Relaxed structures: Pm-3m FeNi3(110) on P63mc AlN(11-20)

3 cells of FeNi3(110) on 2 of AlN(11-20), with [1-10] along [0001]; the film is strained by +2.2% and +0.3% in the plane and −1.4% along its normal. The learned potential PET-MAD placed the film on the substrate, for up to three pairs of terminations. DFT then relaxed up to 6 Å on each side of the interface, with the rest of the substrate held and the rest of the film rigid, and the same atoms of each slab alone.

The interface (48 Al, 15 Fe, 48 N and 45 Ni atoms), relaxed in r2SCAN+rVV10:
156
Lattice="4.9718 0 0 0 10.7442 0 0 0 43.2" pbc="T T F"
N 3.107 0.896 6.702
N 0.623 4.478 6.703
N 3.107 6.269 6.702
N 0.623 9.85 6.703
Al 4.869 0.734 6.873
Al 2.385 4.64 6.87
Al 4.869 6.106 6.873
Al 2.385 10.012 6.87
N 0.591 1.79 8.222
Al 2.488 1.804 8.185
Al 0.001 3.568 8.184
N 3.077 3.582 8.22
N 0.591 7.162 8.222
Al 2.488 7.176 8.185
Al 0.001 8.94 8.184
N 3.077 8.954 8.22
N 3.063 0.905 9.778
Al 4.963 0.891 9.797
N 0.577 4.468 9.777
Al 2.478 4.482 9.796
N 3.063 6.277 9.778
Al 4.963 6.263 9.797
N 0.577 9.84 9.777
Al 2.478 9.854 9.796
N 0.582 1.79 11.33
Al 2.478 1.794 11.332
N 3.068 3.582 11.329
Al 4.963 3.579 11.332
N 0.582 7.162 11.33
Al 2.478 7.166 11.332
N 3.068 8.954 11.329
Al 4.963 8.951 11.332
N 3.066 0.895 12.879
Al 4.963 0.895 12.879
N 0.58 4.477 12.879
Al 2.478 4.477 12.879
N 3.066 6.267 12.879
Al 4.963 6.267 12.879
N 0.58 9.849 12.879
Al 2.478 9.849 12.879
N 0.58 1.791 14.429
Al 2.478 1.791 14.429
N 3.066 3.581 14.429
Al 4.963 3.581 14.429
N 0.58 7.163 14.429
Al 2.478 7.163 14.429
N 3.066 8.954 14.429
Al 4.963 8.954 14.429
N 3.066 0.895 15.98
Al 4.963 0.895 15.98
N 0.58 4.477 15.98
Al 2.478 4.477 15.98
N 3.066 6.267 15.98
Al 4.963 6.267 15.98
N 0.58 9.849 15.98
Al 2.478 9.849 15.98
N 0.58 1.791 17.531
Al 2.478 1.791 17.531
N 3.066 3.581 17.531
Al 4.963 3.581 17.531
N 0.58 7.163 17.531
Al 2.478 7.163 17.531
N 3.066 8.954 17.531
Al 4.963 8.954 17.531
Al 0.002 0.903 19.088
N 3.077 0.903 19.08
N 0.589 4.481 19.08
Al 2.487 4.483 19.083
Al 0 6.272 19.079
N 3.076 6.271 19.08
N 0.591 9.86 19.074
Al 2.486 9.856 19.077
N 0.602 1.8 20.642
Al 2.498 1.812 20.62
Al 0.008 3.59 20.632
N 3.083 3.602 20.637
N 0.602 7.184 20.616
Al 2.497 7.175 20.624
Al 0.008 8.972 20.623
N 3.086 8.961 20.621
Al 0.031 0.916 22.221
N 3.119 0.879 22.15
N 0.625 4.528 22.163
Al 2.509 4.503 22.218
Al 0.025 6.287 22.162
N 3.116 6.29 22.179
N 0.621 9.873 22.175
Al 2.504 9.863 22.172
Al 2.516 1.809 23.606
N 0.678 1.921 23.684
N 3.143 3.532 23.653
Al 4.94 3.667 23.657
N 0.678 7.158 23.668
Al 2.551 7.262 23.693
Al 0.01 8.906 23.675
N 3.133 9.004 23.679
Fe 0.865 6.357 25.448
Ni 3.492 9.887 25.448
Fe 0.904 2.389 25.587
Ni 3.378 2.749 25.575
Ni 3.4 6.176 25.654
Fe 1.061 9.895 25.722
Ni 4.807 4.451 26.599
Ni 2.221 4.471 26.735
Ni 2.272 8.036 26.712
Ni 4.746 8.073 26.726
Ni 4.695 0.846 26.801
Ni 2.291 0.907 26.765
Fe 3.533 2.724 27.95
Ni 1.039 6.267 27.915
Fe 3.501 9.816 27.939
Ni 1.035 2.68 27.973
Fe 3.539 6.247 27.982
Ni 1.036 9.844 28.043
Ni 2.294 0.902 29.205
Ni 4.776 0.899 29.218
Ni 2.287 4.486 29.192
Ni 4.782 4.485 29.167
Ni 2.287 8.046 29.197
Ni 4.779 8.049 29.197
Fe 1.056 2.693 30.417
Ni 3.544 2.699 30.416
Fe 1.054 6.267 30.401
Ni 3.541 6.267 30.421
Ni 3.543 9.846 30.41
Fe 1.058 9.853 30.438
Ni 2.301 0.899 31.647
Ni 4.787 0.899 31.647
Ni 2.301 4.481 31.647
Ni 4.787 4.481 31.647
Ni 2.301 8.062 31.647
Ni 4.787 8.062 31.647
Ni 1.058 2.69 32.869
Fe 3.544 2.69 32.869
Ni 1.058 6.271 32.869
Fe 3.544 6.271 32.869
Ni 1.058 9.853 32.869
Fe 3.544 9.853 32.869
Ni 2.301 0.899 34.091
Ni 4.787 0.899 34.091
Ni 2.301 4.481 34.091
Ni 4.787 4.481 34.091
Ni 2.301 8.062 34.091
Ni 4.787 8.062 34.091
Fe 1.058 2.69 35.313
Ni 3.544 2.69 35.313
Fe 1.058 6.271 35.313
Ni 3.544 6.271 35.313
Fe 1.058 9.853 35.313
Ni 3.544 9.853 35.313
Ni 2.301 0.899 36.535
Ni 4.787 0.899 36.535
Ni 2.301 4.481 36.535
Ni 4.787 4.481 36.535
Ni 2.301 8.062 36.535
Ni 4.787 8.062 36.535

The strained slab of Pm-3m FeNi3(110) alone (15 Fe and 45 Ni atoms), relaxed in r2SCAN+rVV10:
60
Lattice="4.9718 0 0 0 10.7442 0 0 0 24" pbc="T T F"
Fe 1.071 2.713 6.592
Ni 3.557 2.714 6.62
Fe 1.071 6.295 6.592
Ni 3.557 6.295 6.62
Fe 1.071 9.876 6.592
Ni 3.557 9.876 6.62
Ni 2.306 0.923 7.655
Ni 4.808 0.923 7.655
Ni 2.306 4.504 7.655
Ni 4.808 4.504 7.655
Ni 2.306 8.086 7.655
Ni 4.808 8.086 7.655
Ni 1.071 2.713 8.928
Fe 3.557 2.713 8.942
Ni 1.071 6.295 8.928
Fe 3.557 6.295 8.942
Ni 1.071 9.876 8.928
Fe 3.557 9.876 8.942
Ni 2.313 0.923 10.16
Ni 4.8 0.923 10.16
Ni 2.313 4.504 10.16
Ni 4.8 4.504 10.16
Ni 2.313 8.086 10.16
Ni 4.8 8.086 10.16
Fe 1.071 2.713 11.384
Ni 3.557 2.714 11.386
Fe 1.071 6.295 11.384
Ni 3.557 6.295 11.386
Fe 1.071 9.876 11.384
Ni 3.557 9.876 11.386
Ni 2.314 0.923 12.611
Ni 4.8 0.923 12.611
Ni 2.314 4.504 12.611
Ni 4.8 4.504 12.611
Ni 2.314 8.086 12.611
Ni 4.8 8.086 12.611
Ni 1.071 2.714 13.833
Fe 3.557 2.714 13.833
Ni 1.071 6.295 13.833
Fe 3.557 6.295 13.833
Ni 1.071 9.876 13.833
Fe 3.557 9.876 13.833
Ni 2.314 0.923 15.055
Ni 4.8 0.923 15.055
Ni 2.314 4.504 15.055
Ni 4.8 4.504 15.055
Ni 2.314 8.086 15.055
Ni 4.8 8.086 15.055
Fe 1.071 2.714 16.277
Ni 3.557 2.714 16.277
Fe 1.071 6.295 16.277
Ni 3.557 6.295 16.277
Fe 1.071 9.876 16.277
Ni 3.557 9.876 16.277
Ni 2.314 0.923 17.499
Ni 4.8 0.923 17.499
Ni 2.314 4.504 17.499
Ni 4.8 4.504 17.499
Ni 2.314 8.086 17.499
Ni 4.8 8.086 17.499

The strained slab of Pm-3m FeNi3(110) alone (15 Fe and 45 Ni atoms), relaxed in r2SCAN+rVV10:
60
Lattice="4.9718 0 0 0 10.7442 0 0 0 24" pbc="T T F"
Ni 1.026 2.693 6.582
Ni 3.532 2.693 6.582
Ni 1.026 6.275 6.582
Ni 3.532 6.275 6.582
Ni 1.026 9.856 6.582
Ni 3.532 9.856 6.582
Ni 2.279 0.903 7.701
Fe 4.765 0.903 7.666
Ni 2.279 4.484 7.701
Fe 4.765 4.484 7.666
Ni 2.279 8.066 7.701
Fe 4.765 8.066 7.666
Ni 1.035 2.693 8.946
Ni 3.523 2.693 8.946
Ni 1.035 6.275 8.946
Ni 3.523 6.275 8.946
Ni 1.035 9.856 8.946
Ni 3.523 9.856 8.946
Fe 2.279 0.903 10.152
Ni 4.765 0.903 10.164
Fe 2.279 4.484 10.152
Ni 4.765 4.484 10.164
Fe 2.279 8.066 10.152
Ni 4.765 8.066 10.164
Ni 1.038 2.693 11.383
Ni 3.52 2.693 11.383
Ni 1.038 6.275 11.383
Ni 3.52 6.275 11.383
Ni 1.038 9.856 11.383
Ni 3.52 9.856 11.383
Ni 2.279 0.903 12.611
Fe 4.765 0.903 12.611
Ni 2.279 4.484 12.611
Fe 4.765 4.484 12.611
Ni 2.279 8.066 12.611
Fe 4.765 8.066 12.611
Ni 1.036 2.693 13.833
Ni 3.522 2.693 13.833
Ni 1.036 6.275 13.833
Ni 3.522 6.275 13.833
Ni 1.036 9.856 13.833
Ni 3.522 9.856 13.833
Fe 2.279 0.903 15.055
Ni 4.765 0.903 15.055
Fe 2.279 4.484 15.055
Ni 4.765 4.484 15.055
Fe 2.279 8.066 15.055
Ni 4.765 8.066 15.055
Ni 1.036 2.693 16.277
Ni 3.522 2.693 16.277
Ni 1.036 6.275 16.277
Ni 3.522 6.275 16.277
Ni 1.036 9.856 16.277
Ni 3.522 9.856 16.277
Ni 2.279 0.903 17.499
Fe 4.765 0.903 17.499
Ni 2.279 4.484 17.499
Fe 4.765 4.484 17.499
Ni 2.279 8.066 17.499
Fe 4.765 8.066 17.499
